Relaxed structures from a DFT study of Ge on Ir's site at the 1/2⟨110⟩ edge dislocation in Ir (Fm-3m)

They can include metastable forms and reference structures, such as a clean host or a free molecule. Learned potentials proposed many of the starting structures, and made any amorphous part.

The defect in the dipole's cell (GeIr743), relaxed in PBEsol with the first 502 atoms held:
744
Lattice="42.242 0 0 0.0701 26.5451 2.3458 0 0 9.383" pbc="T T T"
Ir 19.674 1.133 0.743
Ir 16.853 1.278 0.72
Ir 14.026 1.4 0.69
Ir 28.224 7.383 0.734
Ir 30.926 7.353 0.733
Ir 33.63 7.372 0.733
Ir 36.332 7.435 0.734
Ir 25.526 7.457 0.736
Ir 39.026 7.532 0.736
Ir 22.84 7.565 0.741
Ir 41.702 7.654 0.747
Ir 30.897 0.72 0.81
Ir 33.708 0.748 0.805
Ir 28.086 0.762 0.802
Ir 36.507 0.834 0.788
Ir 25.286 0.861 0.784
Ir 22.484 0.992 0.763
Ir 39.303 0.955 0.769
Ir 42.103 1.085 0.75
Ir 20.177 7.7 0.76
Ir 2.107 7.796 0.775
Ir 17.555 7.863 0.803
Ir 4.707 7.96 0.83
Ir 7.276 8.044 0.896
Ir 9.841 8.022 0.949
Ir 12.414 8.031 0.931
Ir 14.977 8.009 0.867
Ir 6.8 3.602 1.431
Ir 9.733 3.622 1.377
Ir 12.665 3.618 1.392
Ir 26.747 3.003 1.547
Ir 23.969 3.109 1.533
Ir 37.836 3.08 1.538
Ir 21.181 3.238 1.515
Ir 40.616 3.198 1.523
Ir 1.162 3.329 1.503
Ir 18.383 3.382 1.49
Ir 3.962 3.468 1.474
Ir 15.565 3.534 1.456
Ir 26.924 9.634 1.507
Ir 29.598 9.582 1.502
Ir 32.273 9.576 1.502
Ir 34.949 9.616 1.505
Ir 24.257 9.728 1.515
Ir 37.622 9.698 1.511
Ir 40.283 9.813 1.522
Ir 0.686 9.95 1.541
Ir 21.604 9.854 1.529
Ir 32.251 16.246 1.454
Ir 27.051 16.293 1.478
Ir 29.657 16.252 1.456
Ir 34.857 16.272 1.474
Ir 24.436 16.409 1.514
Ir 37.472 16.372 1.509
Ir 21.813 16.566 1.547
Ir 29.52 2.937 1.554
Ir 32.292 2.931 1.555
Ir 35.063 2.984 1.55
Ir 18.97 10.005 1.554
Ir 13.737 10.248 1.623
Ir 16.351 10.158 1.589
Ir 19.172 16.71 1.567
Ir 8.284 5.759 2.011
Ir 11.192 5.761 1.983
Ir 14.15 5.728 2.069
Ir 30.959 18.503 2.138
Ir 17.116 5.632 2.23
Ir 5.264 5.703 2.182
Ir 25.824 18.547 2.247
Ir 28.391 18.484 2.179
Ir 33.528 18.474 2.174
Ir 36.094 18.517 2.24
Ir 30.916 5.138 2.314
Ir 25.435 5.249 2.306
Ir 28.178 5.171 2.312
Ir 33.652 5.159 2.313
Ir 36.393 5.227 2.308
Ir 39.138 5.327 2.3
Ir 22.684 5.359 2.296
Ir 41.892 5.447 2.288
Ir 19.923 5.49 2.277
Ir 2.424 5.579 2.26
Ir 28.289 11.823 2.272
Ir 30.942 11.795 2.265
Ir 33.597 11.81 2.27
Ir 25.635 11.898 2.285
Ir 36.253 11.873 2.282
Ir 22.99 12.017 2.301
Ir 38.904 11.98 2.296
Ir 20.355 12.164 2.323
Ir 23.235 18.714 2.306
Ir 20.597 18.867 2.339
Ir 21.048 25.434 2.341
Ir 18.241 25.573 2.321
Ir 17.726 12.317 2.352
Ir 29.523 25.076 2.418
Ir 32.396 25.071 2.42
Ir 35.229 25.132 2.395
Ir 26.69 25.154 2.39
Ir 23.864 25.29 2.364
Ir 38.052 25.254 2.368
Ir 29.635 14.025 3.025
Ir 32.262 14.019 3.023
Ir 27.004 14.073 3.048
Ir 34.894 14.053 3.044
Ir 26.686 0.806 3.139
Ir 35.109 0.785 3.143
Ir 23.885 0.924 3.119
Ir 37.904 0.892 3.124
Ir 40.702 1.019 3.105
Ir 21.08 1.062 3.099
Ir 18.266 1.205 3.077
Ir 15.44 1.345 3.052
Ir 26.874 7.415 3.08
Ir 29.575 7.362 3.079
Ir 32.278 7.357 3.079
Ir 34.981 7.399 3.079
Ir 24.181 7.507 3.083
Ir 37.68 7.48 3.08
Ir 21.505 7.63 3.094
Ir 40.367 7.59 3.086
Ir 0.788 7.722 3.104
Ir 18.86 7.777 3.123
Ir 3.413 7.877 3.145
Ir 37.529 14.145 3.074
Ir 24.372 14.179 3.08
Ir 21.742 14.33 3.109
Ir 19.109 14.479 3.132
Ir 19.435 21.139 3.143
Ir 29.49 0.733 3.153
Ir 32.305 0.725 3.155
Ir 16.264 7.949 3.179
Ir 5.994 8.019 3.209
Ir 13.695 8.034 3.247
Ir 36.879 20.834 3.233
Ir 25.017 20.865 3.222
Ir 22.2 21.005 3.166
Ir 8.557 8.041 3.273
Ir 11.129 8.018 3.297
Ir 28.017 20.781 3.396
Ir 33.872 20.767 3.407
Ir 30.95 20.757 3.455
Ir 8.262 3.624 3.741
Ir 11.193 3.619 3.722
Ir 19.783 3.308 3.849
Ir 2.56 3.398 3.836
Ir 5.374 3.54 3.803
Ir 16.979 3.456 3.82
Ir 14.134 3.597 3.773
Ir 28.261 9.602 3.85
Ir 30.936 9.573 3.847
Ir 33.611 9.59 3.849
Ir 30.954 16.247 3.798
Ir 25.744 16.341 3.842
Ir 28.356 16.264 3.81
Ir 33.552 16.252 3.807
Ir 36.164 16.313 3.837
Ir 30.906 2.926 3.9
Ir 28.134 2.964 3.897
Ir 33.677 2.951 3.899
Ir 36.449 3.028 3.89
Ir 25.36 3.052 3.886
Ir 39.225 3.137 3.877
Ir 22.576 3.172 3.871
Ir 42.009 3.262 3.859
Ir 25.59 9.676 3.856
Ir 36.286 9.652 3.853
Ir 22.928 9.787 3.867
Ir 38.954 9.752 3.861
Ir 20.285 9.927 3.886
Ir 41.608 9.879 3.876
Ir 17.659 10.085 3.916
Ir 38.783 16.446 3.872
Ir 23.126 16.487 3.878
Ir 20.495 16.641 3.904
Ir 17.845 16.773 3.92
Ir 20.944 23.258 3.926
Ir 18.154 23.39 3.906
Ir 15.043 10.213 3.953
Ir 35.338 22.936 3.996
Ir 26.57 22.961 3.989
Ir 23.743 23.113 3.952
Ir 38.165 23.075 3.957
Ir 29.488 22.9 4.053
Ir 32.415 22.896 4.056
Ir 9.744 5.763 4.33
Ir 6.777 5.737 4.43
Ir 12.648 5.752 4.35
Ir 15.676 5.691 4.517
Ir 29.673 18.494 4.498
Ir 32.246 18.492 4.493
Ir 24.061 5.301 4.647
Ir 37.765 5.274 4.65
Ir 21.305 5.423 4.634
Ir 40.514 5.385 4.641
Ir 1.031 5.513 4.623
Ir 3.833 5.646 4.58
Ir 18.526 5.561 4.604
Ir 29.616 11.803 4.613
Ir 32.269 11.797 4.612
Ir 34.925 11.836 4.621
Ir 26.962 11.855 4.624
Ir 37.58 11.921 4.634
Ir 24.311 11.953 4.638
Ir 27.109 18.498 4.558
Ir 34.81 18.48 4.551
Ir 24.535 18.626 4.624
Ir 37.382 18.587 4.618
Ir 29.547 5.148 4.66
Ir 32.284 5.142 4.66
Ir 26.807 5.205 4.655
Ir 35.022 5.188 4.657
Ir 40.225 12.045 4.651
Ir 21.671 12.089 4.657
Ir 19.04 12.241 4.683
Ir 16.41 12.382 4.713
Ir 21.922 18.794 4.672
Ir 19.265 18.933 4.693
Ir 25.277 25.217 4.721
Ir 36.641 25.188 4.726
Ir 39.46 25.323 4.703
Ir 22.454 25.363 4.698
Ir 19.644 25.504 4.677
Ir 16.84 25.638 4.656
Ir 28.104 25.104 4.752
Ir 30.959 25.069 4.769
Ir 33.817 25.09 4.755
Ir 19.675 1.132 5.434
Ir 42.103 1.085 5.442
Ir 16.853 1.279 5.411
Ir 14.027 1.4 5.381
Ir 28.224 7.383 5.425
Ir 30.926 7.353 5.424
Ir 33.63 7.372 5.425
Ir 36.332 7.435 5.425
Ir 25.526 7.457 5.427
Ir 39.026 7.532 5.428
Ir 22.84 7.565 5.433
Ir 41.702 7.653 5.439
Ir 28.32 14.043 5.38
Ir 30.949 14.017 5.367
Ir 33.577 14.03 5.377
Ir 25.687 14.118 5.41
Ir 36.212 14.091 5.404
Ir 38.845 14.211 5.434
Ir 23.057 14.252 5.441
Ir 30.897 0.719 5.501
Ir 33.708 0.748 5.496
Ir 28.086 0.762 5.494
Ir 36.507 0.834 5.479
Ir 25.286 0.861 5.475
Ir 22.484 0.992 5.455
Ir 39.303 0.955 5.46
Ir 20.177 7.7 5.451
Ir 2.107 7.796 5.467
Ir 17.555 7.863 5.494
Ir 4.706 7.96 5.521
Ir 20.427 14.406 5.467
Ir 17.789 14.546 5.487
Ir 23.603 20.935 5.532
Ir 38.296 20.897 5.538
Ir 20.814 21.075 5.497
Ir 18.057 21.2 5.483
Ir 7.276 8.044 5.588
Ir 9.841 8.022 5.641
Ir 12.414 8.031 5.622
Ir 14.977 8.009 5.559
Ir 26.485 20.814 5.643
Ir 35.393 20.793 5.664
Ir 29.5 20.763 5.789
Ir 32.4 20.757 5.793
Ir 15.564 3.534 6.148
Ir 6.8 3.602 6.122
Ir 9.733 3.622 6.068
Ir 12.665 3.618 6.084
Ir 32.252 16.246 6.146
Ir 29.657 16.252 6.147
Ir 29.52 2.937 6.245
Ir 32.292 2.931 6.246
Ir 26.747 3.003 6.238
Ir 35.063 2.984 6.241
Ir 23.969 3.109 6.225
Ir 37.836 3.08 6.229
Ir 21.181 3.238 6.207
Ir 40.616 3.198 6.214
Ir 1.162 3.329 6.194
Ir 18.384 3.381 6.181
Ir 3.962 3.468 6.166
Ir 26.924 9.634 6.198
Ir 29.598 9.582 6.194
Ir 32.273 9.576 6.193
Ir 34.949 9.616 6.197
Ir 24.257 9.728 6.206
Ir 37.622 9.698 6.203
Ir 40.283 9.813 6.213
Ir 0.686 9.95 6.232
Ir 21.604 9.854 6.221
Ir 18.97 10.005 6.245
Ir 27.051 16.293 6.17
Ir 34.857 16.272 6.165
Ir 24.436 16.409 6.206
Ir 37.472 16.372 6.201
Ir 21.813 16.566 6.238
Ir 13.737 10.248 6.314
Ir 16.351 10.158 6.28
Ir 19.172 16.71 6.259
Ir 25.15 23.037 6.315
Ir 36.757 23.004 6.319
Ir 22.343 23.187 6.283
Ir 19.548 23.326 6.261
Ir 28.011 22.911 6.367
Ir 30.954 22.9 6.408
Ir 33.889 22.899 6.375
Ir 8.284 5.759 6.702
Ir 11.192 5.761 6.675
Ir 14.15 5.728 6.76
Ir 30.959 18.503 6.829
Ir 17.116 5.632 6.922
Ir 5.264 5.703 6.873
Ir 25.824 18.547 6.938
Ir 28.391 18.484 6.871
Ir 33.528 18.475 6.865
Ir 36.094 18.518 6.931
Ir 30.916 5.138 7.006
Ir 25.435 5.249 6.998
Ir 28.178 5.17 7.004
Ir 33.652 5.159 7.005
Ir 36.393 5.227 7
Ir 39.138 5.327 6.992
Ir 22.684 5.359 6.987
Ir 41.892 5.447 6.98
Ir 19.923 5.49 6.968
Ir 2.424 5.579 6.952
Ir 28.289 11.823 6.963
Ir 30.942 11.795 6.957
Ir 33.597 11.81 6.962
Ir 25.635 11.898 6.976
Ir 36.253 11.873 6.973
Ir 22.99 12.017 6.993
Ir 38.904 11.98 6.988
Ir 20.355 12.164 7.015
Ir 17.726 12.317 7.043
Ir 23.235 18.714 6.997
Ir 20.597 18.867 7.031
Ir 21.048 25.434 7.033
Ir 18.241 25.573 7.013
Ir 29.523 25.076 7.109
Ir 32.396 25.071 7.111
Ir 35.229 25.132 7.087
Ir 26.691 25.154 7.082
Ir 23.864 25.29 7.055
Ir 38.052 25.254 7.06
Ir 15.44 1.345 7.743
Ir 29.635 14.025 7.717
Ir 32.262 14.019 7.715
Ir 27.004 14.073 7.74
Ir 34.894 14.053 7.735
Ir 29.49 0.733 7.845
Ir 32.305 0.726 7.846
Ir 26.686 0.806 7.831
Ir 35.109 0.785 7.834
Ir 23.885 0.924 7.811
Ir 37.904 0.892 7.816
Ir 40.702 1.019 7.797
Ir 21.08 1.062 7.791
Ir 18.266 1.205 7.769
Ir 26.874 7.415 7.772
Ir 29.575 7.362 7.77
Ir 32.278 7.357 7.77
Ir 34.981 7.399 7.771
Ir 24.181 7.507 7.775
Ir 37.68 7.48 7.772
Ir 21.505 7.63 7.786
Ir 40.367 7.59 7.777
Ir 0.788 7.722 7.796
Ir 18.86 7.777 7.815
Ir 3.413 7.877 7.837
Ir 37.529 14.145 7.766
Ir 24.372 14.179 7.771
Ir 21.742 14.33 7.801
Ir 19.109 14.479 7.824
Ir 19.435 21.139 7.835
Ir 16.264 7.949 7.87
Ir 5.994 8.019 7.9
Ir 13.695 8.034 7.938
Ir 36.879 20.834 7.925
Ir 25.017 20.865 7.913
Ir 22.2 21.005 7.857
Ir 8.558 8.041 7.964
Ir 11.129 8.018 7.988
Ir 28.017 20.781 8.088
Ir 30.95 20.757 8.147
Ir 33.872 20.767 8.099
Ir 8.262 3.625 8.433
Ir 11.194 3.619 8.413
Ir 19.783 3.308 8.541
Ir 2.56 3.398 8.527
Ir 5.374 3.54 8.494
Ir 16.979 3.456 8.511
Ir 14.134 3.597 8.465
Ir 28.261 9.602 8.542
Ir 30.935 9.573 8.539
Ir 33.611 9.59 8.54
Ir 25.59 9.676 8.547
Ir 36.286 9.652 8.545
Ir 30.954 16.247 8.49
Ir 25.744 16.341 8.533
Ir 28.356 16.264 8.501
Ir 33.552 16.252 8.499
Ir 36.164 16.312 8.528
Ir 30.906 2.926 8.592
Ir 28.134 2.964 8.589
Ir 33.677 2.951 8.591
Ir 36.449 3.028 8.582
Ir 25.359 3.052 8.578
Ir 39.225 3.137 8.568
Ir 22.576 3.172 8.562
Ir 42.009 3.262 8.551
Ir 22.928 9.787 8.558
Ir 38.954 9.752 8.553
Ir 20.285 9.927 8.577
Ir 41.608 9.879 8.567
Ir 17.659 10.085 8.608
Ir 15.043 10.213 8.644
Ir 38.783 16.446 8.564
Ir 23.126 16.487 8.569
Ir 20.495 16.641 8.596
Ir 17.845 16.773 8.612
Ir 23.743 23.113 8.644
Ir 38.165 23.075 8.649
Ir 20.944 23.258 8.617
Ir 18.154 23.39 8.598
Ir 29.487 22.9 8.744
Ir 32.415 22.896 8.747
Ir 35.338 22.936 8.687
Ir 26.57 22.961 8.68
Ir 9.744 5.764 9.022
Ir 12.648 5.752 9.041
Ir 6.776 5.737 9.122
Ir 15.676 5.691 9.209
Ir 27.109 18.498 9.25
Ir 29.673 18.494 9.189
Ir 32.246 18.492 9.185
Ir 34.81 18.48 9.243
Ir 26.807 5.205 9.347
Ir 35.022 5.188 9.348
Ir 24.061 5.301 9.339
Ir 37.765 5.274 9.342
Ir 21.305 5.423 9.326
Ir 40.515 5.385 9.332
Ir 1.031 5.513 9.315
Ir 3.833 5.646 9.271
Ir 18.526 5.561 9.295
Ir 29.616 11.803 9.304
Ir 32.269 11.797 9.303
Ir 34.925 11.836 9.313
Ir 26.962 11.855 9.315
Ir 37.58 11.921 9.326
Ir 24.311 11.953 9.33
Ir 40.225 12.045 9.342
Ir 21.671 12.089 9.349
Ir 24.535 18.626 9.316
Ir 37.382 18.586 9.31
Ir 16.84 25.638 9.348
Ir 29.547 5.148 9.351
Ir 32.284 5.142 9.352
Ir 19.04 12.241 9.374
Ir 16.41 12.382 9.404
Ir 21.922 18.794 9.363
Ir 19.265 18.933 9.385
Ir 28.104 25.105 9.444
Ir 33.817 25.09 9.447
Ir 25.277 25.217 9.413
Ir 36.641 25.188 9.417
Ir 39.46 25.323 9.395
Ir 22.454 25.363 9.389
Ir 19.644 25.504 9.369
Ir 30.959 25.069 9.461
Ir 28.32 14.043 10.071
Ir 30.949 14.017 10.059
Ir 33.577 14.03 10.068
Ir 25.687 14.118 10.101
Ir 36.212 14.091 10.096
Ir 38.845 14.211 10.126
Ir 23.057 14.252 10.132
Ir 20.427 14.406 10.159
Ir 17.789 14.546 10.179
Ir 23.603 20.935 10.224
Ir 38.296 20.897 10.23
Ir 20.814 21.075 10.189
Ir 18.057 21.2 10.175
Ir 26.485 20.814 10.335
Ir 35.392 20.793 10.356
Ir 29.5 20.763 10.481
Ir 32.401 20.757 10.484
Ir 25.15 23.037 11.006
Ir 36.757 23.004 11.011
Ir 22.343 23.187 10.975
Ir 19.548 23.326 10.952
Ir 28.011 22.911 11.059
Ir 30.954 22.9 11.099
Ir 33.889 22.899 11.067
Ir 2.667 1.221 0.731
Ir 5.489 1.353 0.707
Ir 8.314 1.44 0.678
Ir 11.182 1.45 0.669
Ir 40.095 16.521 1.542
Ir 3.313 10.099 1.57
Ir 5.931 10.222 1.606
Ir 8.541 10.27 1.632
Ir 11.137 10.271 1.638
Ir 0.49 16.662 1.563
Ir 3.147 16.786 1.576
Ir 16.514 16.828 1.58
Ir 5.813 16.87 1.585
Ir 8.491 16.935 1.591
Ir 11.169 16.946 1.588
Ir 13.845 16.907 1.585
Ir 41.544 12.115 2.315
Ir 1.936 12.26 2.339
Ir 38.682 18.671 2.3
Ir 41.321 18.821 2.337
Ir 40.864 25.39 2.346
Ir 1.423 25.523 2.328
Ir 4.221 25.651 2.308
Ir 7.017 25.749 2.29
Ir 15.44 25.696 2.3
Ir 9.824 25.802 2.28
Ir 12.639 25.779 2.284
Ir 4.569 12.392 2.369
Ir 15.094 12.433 2.384
Ir 7.204 12.477 2.398
Ir 9.835 12.499 2.416
Ir 12.462 12.49 2.409
Ir 1.736 18.95 2.352
Ir 17.923 18.994 2.352
Ir 4.425 19.054 2.356
Ge 7.13 19.145 2.357
Ir 15.226 19.092 2.356
Ir 9.838 19.168 2.358
Ir 12.538 19.152 2.357
Ir 6.9 1.403 3.038
Ir 12.609 1.435 3.022
Ir 9.744 1.451 3.015
Ir 1.266 1.151 3.086
Ir 4.076 1.289 3.065
Ir 40.161 14.284 3.102
Ir 0.554 14.43 3.126
Ir 3.197 14.562 3.143
Ir 16.465 14.605 3.149
Ir 0.224 21.095 3.147
Ir 2.979 21.211 3.136
Ir 5.723 21.311 3.127
Ir 13.94 21.341 3.126
Ir 16.683 21.254 3.132
Ir 8.47 21.38 3.124
Ir 11.201 21.381 3.123
Ir 5.849 14.657 3.158
Ir 8.504 14.713 3.168
Ir 11.157 14.725 3.17
Ir 13.812 14.688 3.163
Ir 39.7 20.964 3.17
Ir 2.001 10.024 3.9
Ir 4.623 10.169 3.934
Ir 41.413 16.594 3.9
Ir 1.819 16.73 3.916
Ir 4.486 16.841 3.924
Ir 7.154 16.904 3.939
Ir 9.826 16.949 3.932
Ir 12.505 16.935 3.932
Ir 15.18 16.873 3.929
Ir 40.962 23.214 3.931
Ir 1.504 23.343 3.911
Ir 4.281 23.463 3.897
Ir 15.375 23.502 3.892
Ir 7.058 23.551 3.883
Ir 9.837 23.601 3.883
Ir 12.605 23.576 3.883
Ir 7.238 10.256 3.967
Ir 9.84 10.274 3.983
Ir 12.435 10.265 3.979
Ir 5.62 25.707 4.645
Ir 14.041 25.746 4.637
Ir 8.418 25.784 4.63
Ir 11.227 25.793 4.624
Ir 0.62 12.188 4.672
Ir 3.252 12.332 4.699
Ir 5.886 12.44 4.729
Ir 13.777 12.469 4.744
Ir 39.99 18.75 4.668
Ir 0.399 18.889 4.695
Ir 3.085 19.008 4.708
Ir 16.582 19.046 4.7
Ir 5.777 19.096 4.705
Ir 13.888 19.127 4.705
Ir 8.481 19.155 4.704
Ir 11.18 19.167 4.71
Ir 42.265 25.458 4.683
Ir 2.829 25.581 4.662
Ir 8.521 12.492 4.755
Ir 11.148 12.502 4.76
Ir 2.668 1.22 5.422
Ir 5.489 1.353 5.397
Ir 8.314 1.44 5.368
Ir 11.181 1.45 5.361
Ir 41.478 14.357 5.46
Ir 1.874 14.498 5.481
Ir 4.522 14.617 5.497
Ir 7.176 14.686 5.515
Ir 9.83 14.726 5.517
Ir 12.486 14.712 5.514
Ir 15.14 14.652 5.502
Ir 41.088 21.03 5.501
Ir 1.604 21.155 5.484
Ir 4.35 21.265 5.474
Ir 7.095 21.339 5.465
Ir 15.311 21.301 5.474
Ir 9.835 21.383 5.465
Ir 12.569 21.366 5.468
Ir 40.095 16.521 6.233
Ir 16.764 23.45 6.244
Ir 5.671 23.507 6.231
Ir 13.989 23.544 6.232
Ir 8.446 23.578 6.223
Ir 11.218 23.593 6.23
Ir 3.313 10.1 6.262
Ir 5.931 10.222 6.298
Ir 8.541 10.27 6.324
Ir 11.136 10.272 6.329
Ir 0.492 16.664 6.255
Ir 3.148 16.786 6.267
Ir 16.514 16.827 6.271
Ir 5.819 16.882 6.28
Ir 8.493 16.937 6.284
Ir 11.169 16.945 6.279
Ir 13.844 16.908 6.277
Ir 39.565 23.145 6.288
Ir 0.115 23.28 6.266
Ir 2.895 23.403 6.252
Ir 41.544 12.115 7.006
Ir 1.936 12.26 7.031
Ir 38.679 18.672 6.992
Ir 41.311 18.822 7.029
Ir 1.734 18.95 7.044
Ir 17.926 18.994 7.044
Ir 4.42 19.056 7.047
Ir 7.128 19.131 7.049
Ir 15.236 19.092 7.047
Ir 9.84 19.166 7.049
Ir 12.54 19.152 7.049
Ir 40.863 25.39 7.039
Ir 1.423 25.523 7.02
Ir 4.22 25.649 7.001
Ir 7.018 25.743 6.987
Ir 15.441 25.696 6.992
Ir 9.825 25.8 6.973
Ir 12.639 25.78 6.976
Ir 4.568 12.393 7.059
Ir 15.094 12.433 7.075
Ir 7.204 12.482 7.085
Ir 9.835 12.502 7.106
Ir 12.462 12.49 7.101
Ir 6.901 1.406 7.728
Ir 12.611 1.437 7.714
Ir 9.741 1.452 7.706
Ir 1.263 1.153 7.778
Ir 4.078 1.29 7.756
Ir 40.161 14.284 7.793
Ir 0.553 14.429 7.816
Ir 3.195 14.561 7.833
Ir 16.466 14.604 7.84
Ir 0.226 21.094 7.838
Ir 2.979 21.212 7.829
Ir 5.725 21.306 7.814
Ir 13.939 21.339 7.817
Ir 16.683 21.254 7.824
Ir 8.463 21.367 7.81
Ir 11.2 21.381 7.815
Ir 5.847 14.661 7.854
Ir 8.506 14.716 7.865
Ir 11.16 14.724 7.861
Ir 13.813 14.687 7.854
Ir 39.7 20.964 7.862
Ir 2.002 10.026 8.592
Ir 4.622 10.17 8.626
Ir 41.412 16.594 8.591
Ir 1.818 16.729 8.61
Ir 4.48 16.835 8.621
Ir 7.155 16.918 8.63
Ir 9.833 16.944 8.629
Ir 12.507 16.933 8.626
Ir 15.18 16.873 8.62
Ir 40.963 23.214 8.622
Ir 1.507 23.342 8.603
Ir 4.288 23.458 8.588
Ir 15.375 23.502 8.583
Ir 7.059 23.556 8.57
Ir 9.828 23.592 8.573
Ir 12.602 23.575 8.575
Ir 7.238 10.258 8.656
Ir 9.84 10.273 8.675
Ir 12.434 10.267 8.67
Ir 5.617 25.706 9.337
Ir 14.041 25.745 9.328
Ir 8.42 25.785 9.321
Ir 11.232 25.798 9.319
Ir 0.62 12.187 9.364
Ir 3.255 12.338 9.392
Ir 5.888 12.439 9.42
Ir 8.519 12.491 9.446
Ir 13.777 12.468 9.436
Ir 39.99 18.75 9.359
Ir 0.399 18.889 9.381
Ir 3.085 19.004 9.386
Ir 16.582 19.047 9.392
Ir 5.776 19.097 9.393
Ir 13.888 19.127 9.392
Ir 8.482 19.155 9.392
Ir 11.18 19.164 9.388
Ir 42.266 25.457 9.375
Ir 2.823 25.586 9.356
Ir 11.146 12.508 9.454
Ir 41.477 14.357 10.151
Ir 1.871 14.496 10.172
Ir 4.517 14.608 10.186
Ir 7.177 14.692 10.203
Ir 9.833 14.719 10.208
Ir 12.487 14.712 10.205
Ir 15.14 14.652 10.193
Ir 41.089 21.03 10.192
Ir 1.605 21.153 10.179
Ir 4.358 21.259 10.171
Ir 15.31 21.301 10.165
Ir 7.096 21.355 10.154
Ir 9.827 21.378 10.162
Ir 12.568 21.364 10.162
Ir 2.899 23.402 10.941
Ir 16.764 23.45 10.936
Ir 5.674 23.51 10.927
Ir 13.988 23.544 10.923
Ir 8.443 23.581 10.919
Ir 11.214 23.592 10.92
Ir 39.565 23.145 10.979
Ir 0.115 23.279 10.957
